Relaxed surfaces of Ca3Rb2Ba2H12 (R-3)

Miller indices refer to the conventional cell with roughly a = 6.3 Å, c = 28.9 Å. A slab's termination, or an adsorbate's site, needn't be the most stable one. Unless it was free, the lattice is the bulk crystal's, which may come from another functional.

A (02-27) slab (10 Ba, 15 Ca, 60 H and 10 Rb atoms), relaxed in r2SCAN:
95
Lattice="6.3613 0 0 3.1807 22.877 0 0 0 26.237" pbc="T T F"
H 6.84 15.702 8.22
H 5.154 4.4 8.294
H 3.123 13.157 8.417
H 6.384 9.542 8.52
Rb 6.397 13.014 8.484
H 3.476 7.02 8.59
Ba 3.06 16.067 8.59
H 7.947 21.36 8.571
Ca 6.336 0.058 8.701
Ca 3.284 3.31 8.711
Rb 3.189 9.821 8.668
Ca 6.353 19.792 8.682
H 4.757 21.375 8.661
H 4.768 1.626 8.816
H 1.52 1.794 8.814
Ba 6.119 6.756 8.791
H 7.887 18.212 8.924
H 4.86 18.103 8.958
H 1.721 4.895 9.27
H 4.707 14.7 10.241
H 4.949 11.554 10.616
H 1.381 7.988 10.713
H 4.708 8.265 10.719
Ca 3.251 13.08 10.743
H 7.798 14.402 10.683
Ba 6.373 3.288 10.766
H 5.168 5.603 10.818
Ca 3.055 6.35 10.795
Ca 6.365 9.814 10.813
H 1.649 11.405 10.818
Ba 6.393 16.726 10.786
Rb 3.154 19.724 10.806
H 6.242 0.113 10.887
Rb 3.15 0.151 10.895
H 3.616 3.25 10.872
H 2.841 16.847 10.921
H 6.393 19.729 10.882
H 1.642 4.995 11.896
H 1.396 1.811 12.595
Ba 6.412 13.095 12.759
H 3.79 12.831 12.897
H 4.702 18.265 12.928
H 5.205 15.452 12.974
H 7.792 18.011 13.045
Rb 3.258 9.9 13.071
H 6.225 10.021 13.068
Ca 3.218 16.503 13.069
Ca 6.361 19.781 13.118
Ca 6.324 0.183 13.168
H 3.317 6.665 13.169
Rb 6.284 6.786 13.166
H 4.931 21.552 13.192
H 4.337 1.234 13.263
H 5.752 3.855 13.34
H 8.021 21.298 13.309
Ba 3.13 3.591 13.478
H 8.146 14.875 13.642
H 7.9 11.691 14.341
Rb 6.392 16.535 15.342
H 3.52 22.716 15.316
H 1.532 5.281 15.419
Ca 3.177 6.872 15.424
Ca 6.487 10.336 15.442
H 4.374 11.083 15.419
H 5.925 13.436 15.365
H 3.3 16.573 15.35
Rb 3.207 19.839 15.431
H 6.329 19.834 15.355
Ca 6.291 3.606 15.494
H 4.834 8.421 15.518
H 1.8 8.698 15.524
Ba 3.169 13.398 15.471
Ba 6.33 22.837 15.451
H 1.744 2.284 15.554
H 4.593 5.132 15.621
H 4.835 1.986 15.996
H 7.821 11.791 16.967
H 4.835 21.351 17.313
H 7.862 21.46 17.279
Ba 3.423 9.93 17.446
H 8.022 14.892 17.423
H 4.774 15.06 17.421
Ca 6.258 13.376 17.526
Ca 3.206 16.628 17.536
Ba 0.121 0.619 17.647
Rb 6.353 6.865 17.569
H 6.066 9.666 17.647
H 7.966 18.188 17.576
Ca 6.37 19.771 17.555
H 3.158 7.144 17.717
H 4.776 18.203 17.666
H 6.419 3.529 17.82
Rb 3.145 3.672 17.753
H 4.388 12.286 17.943
H 2.702 0.984 18.017

A (10-17) slab (8 Ba, 12 Ca, 48 H and 8 Rb atoms), relaxed in r2SCAN with the first 30 atoms held:
76
Lattice="6.3613 0 0 -3.1807 15.9614 0 0 0 28.9166" pbc="T T F"
H 2.699 9.246 12.443
Ba 0 9.273 12.618
Ca 0 0 12.825
H -0.183 2.256 12.755
Rb 3.181 2.279 12.827
Ca 0 4.559 12.827
Ca 3.181 11.402 12.824
Rb 0 13.682 12.824
H 3.363 13.706 12.896
Ba 3.181 6.688 13.033
H 0.481 6.715 13.207
H -1.241 11.28 13.941
H 1.735 4.421 14.349
H 1.722 11.952 14.435
H 1.552 15.723 14.38
H 4.809 4.676 14.536
H 4.639 8.446 14.482
H 1.446 0.016 14.568
H 1.241 9.118 14.976
H -0.481 13.683 15.709
Ba 3.181 13.71 15.884
H 2.998 6.692 16.021
Rb 0 2.157 16.09
Ca 3.181 4.437 16.091
Rb 0 6.716 16.093
Ca 3.181 8.996 16.093
Ca 0 15.839 16.09
H 3.363 2.181 16.161
Ba 0 11.125 16.298
H 3.662 11.152 16.473
H 5.002 0.428 8.432
H 1.474 0.754 8.425
H 2.017 11.576 8.42
H 4.309 6.719 8.541
H 0.3 4.724 8.85
Rb 3.22 14.072 8.859
Ba 2.919 4.725 9.208
Rb 3.179 9.172 9.537
Ca 3.198 0.126 9.569
Ca 0.212 11.514 9.632
H -0.192 13.763 9.554
H 0.097 9.157 9.71
Ba -0.078 2.146 9.834
H 3.61 2.363 9.95
Ca -0.298 6.746 9.862
H 1.877 6.735 10.514
H -1.587 11.252 11.057
H 4.814 0.129 11.228
H 1.555 0.347 11.24
H 4.782 4.95 11.234
H 1.567 4.084 11.327
H -1.524 7.647 11.388
H 1.344 11.483 11.487
H -1.344 8.915 17.429
H 1.524 12.752 17.529
H 1.613 0.353 17.589
H 1.625 4.09 17.677
H 4.728 4.308 17.689
H 1.579 15.449 17.683
H 1.587 9.146 17.859
H -1.877 13.664 18.403
H 5.932 2.073 18.967
Ba 3.258 2.291 19.082
Ca 0.298 13.653 19.054
H -0.097 11.241 19.207
Ca -0.018 4.311 19.348
Ca -0.212 8.884 19.285
H 0.192 6.635 19.363
Rb 3.183 11.226 19.38
Ba -2.919 15.673 19.708
Rb 3.142 6.326 20.057
H -0.3 15.675 20.067
H 2.052 13.679 20.376
H 1.707 3.683 20.492
H 4.54 4.008 20.485
H 4.344 8.822 20.497

A (01-12) slab (4 Ba, 6 Ca, 24 H and 4 Rb atoms), relaxed in r2SCAN with the first 14 atoms held:
38
Lattice="6.3613 0 0 0 10.1498 0 0 0 25.4366" pbc="T T F"
Ca 0 4.974 10.885
H 1.94 3.864 11.059
Ba 3.181 1.547 11.525
H 0.481 1.385 11.596
H 4.903 3.562 11.836
H 2.998 8.813 12.31
Rb 0 8.75 12.351
H 0.183 5.506 13.127
Rb 3.181 5.569 13.086
H 4.639 0.608 13.6
H 2.699 2.784 13.84
Ba 0 2.622 13.912
H 1.241 0.306 14.378
Ca 3.181 9.346 14.552
H 3.234 7.092 8.026
Rb 6.306 7.523 8.088
H 6.001 4.83 8.662
H 1.838 2.307 8.802
Ba 3.215 4.505 8.931
H 4.58 2.397 9.431
Ca 0.06 1.245 9.478
H 1.439 9.575 9.672
H 4.844 9.682 9.865
Ca 3.141 8.152 10.059
H 1.593 6.522 10.357
H 4.616 6.464 10.59
H 4.926 7.856 14.847
H 1.587 7.797 15.08
Ca 0.039 6.167 15.378
H 4.698 4.638 15.571
H 1.742 4.744 15.765
H 4.962 1.773 16.006
Ca 3.121 2.925 15.958
Ba 6.327 9.815 16.506
H 1.342 1.862 16.635
H 3.541 9.489 16.775
Rb 3.236 6.796 17.348
H 6.308 7.227 17.41

A (01-15) slab (6 Ba, 9 Ca, 36 H and 6 Rb atoms), relaxed in r2SCAN:
57
Lattice="6.3613 0 0 3.1807 13.1846 0 0 0 27.2255" pbc="T T F"
H 3.077 3.856 7.895
Rb 6.395 3.619 7.988
H 6.805 6.239 8.203
Ba 3.063 6.492 8.61
H 4.852 8.392 9.304
H 7.912 8.549 9.256
Ca 6.336 10.071 9.253
H 7.843 11.701 9.402
H 4.718 11.581 9.513
H 5.063 1.74 9.756
Ca 9.504 13.087 9.786
Ca 3.235 3.056 10.041
H 1.487 1.564 10.057
H 4.664 4.825 10.06
H 1.51 4.5 10.445
Ba 6.401 6.766 10.871
H 2.815 6.898 11.016
Rb 3.151 9.665 11.413
H 6.408 9.659 11.414
Rb 6.305 12.866 11.961
H 9.303 12.967 11.957
H 3.688 2.621 12.243
Ba 6.401 2.856 12.247
H 5.295 5.149 12.788
Ca 3.243 6.008 12.973
H 4.719 7.845 13.174
H 7.832 7.604 13.309
H 1.771 4.396 13.487
Ca 6.361 9.348 13.613
H 1.41 1.116 13.739
H 4.891 11.092 13.916
H 8.004 10.852 14.052
Ca 3.119 12.688 14.252
H 4.247 0.363 14.438
Ba 3.141 2.655 14.978
H 5.854 2.891 14.983
H 3.42 5.729 15.268
Rb 6.418 5.83 15.264
Rb 3.21 9.031 15.813
H 6.315 9.037 15.812
H 3.547 11.798 16.21
Ba 6.322 11.93 16.354
H 1.671 1.012 16.781
H 4.878 0.687 17.165
Ca 6.307 2.456 17.185
H 1.693 3.947 17.168
Ca 3.219 5.609 17.44
H 4.479 3.772 17.47
H 8.005 7.116 17.712
H 4.879 6.996 17.824
H 7.871 10.304 17.921
Ca 6.387 8.625 17.972
H 4.811 10.147 17.97
Ba 3.298 12.204 18.616
H 5.918 12.457 19.023
Rb 3.147 1.893 19.237
H 6.465 1.655 19.33

A (11-20) slab (8 Ba, 12 Ca, 48 H and 8 Rb atoms), relaxed in r2SCAN with the first 30 atoms held:
76
Lattice="10.1498 0 0 -3.9869 10.2715 0 0 0 28.5462" pbc="T T F"
H 2.784 8.825 12.201
H -1.336 7.295 12.5
Ca 6.967 0.734 12.683
Rb 0.594 2.2 12.683
Ba 4.616 3.761 12.683
Ca -1.993 5.136 12.683
Ba 1.547 6.51 12.683
Rb 5.569 8.071 12.683
Ca -0.804 9.537 12.683
H 7.499 2.977 12.865
H 3.379 1.446 13.164
H 2.299 4.227 13.924
H 6.479 5.606 14.129
H 0.608 8.586 14.141
H 8.587 0.176 14.235
H -0.43 4.96 14.311
H 3.562 6.822 14.405
H -2.309 9.801 14.418
H 5.857 0.909 14.622
H 4.777 3.69 15.382
H 0.657 2.159 15.681
Ca 0 0 15.863
Ba 3.541 1.374 15.863
Rb 7.562 2.935 15.863
Ca 1.189 4.401 15.863
Ca 4.974 5.87 15.863
Rb -1.399 7.336 15.863
Ba 2.622 8.897 15.863
H 5.506 8.112 16.046
H 1.385 6.582 16.345
H -0.736 4.887 8.338
H 6.061 0.441 8.369
H -1.962 9.925 8.374
H 5.147 3.631 8.528
H 2.828 6.06 8.503
Rb 7.678 2.842 9.215
Ba 3.823 1.428 9.272
Ca 1.135 4.64 9.416
Rb -1.54 7.319 9.408
H 5.428 8.017 9.372
H 0.842 2.196 9.469
Ca 4.719 5.52 9.496
Ca -3.762 10.246 9.54
Ba 2.637 8.571 9.609
H 1.027 6.72 10.213
H 3.125 3.838 10.426
H 0.324 9.466 10.698
H 8.488 0.377 10.805
H 6.509 5.217 11.013
H 5.556 1.79 11.248
H -2.595 9.936 11.343
H -0.129 4.63 11.404
H 3.821 6.213 11.392
H 8.285 0.506 17.143
H 6.764 5.471 17.203
H 0.349 9.194 17.154
H 2.6 3.346 17.298
H -2.34 10.19 17.533
H -0.331 4.759 17.741
H 3.845 5.941 17.848
H 5.031 1.297 18.12
H 3.142 8.687 18.333
Ba 1.533 6.836 18.938
Ca 7.932 5.161 19.006
Ca -0.55 9.887 19.05
Ca 7.022 0.496 19.13
H 7.314 2.94 19.077
Rb 5.709 8.088 19.138
H -1.259 7.391 19.174
Rb 0.478 2.294 19.331
Ba 4.333 3.708 19.274
H 3.009 1.505 20.018
H 1.341 9.348 20.043
H 8.892 0.249 20.208
H 2.095 4.695 20.177
H 6.132 5.482 20.173
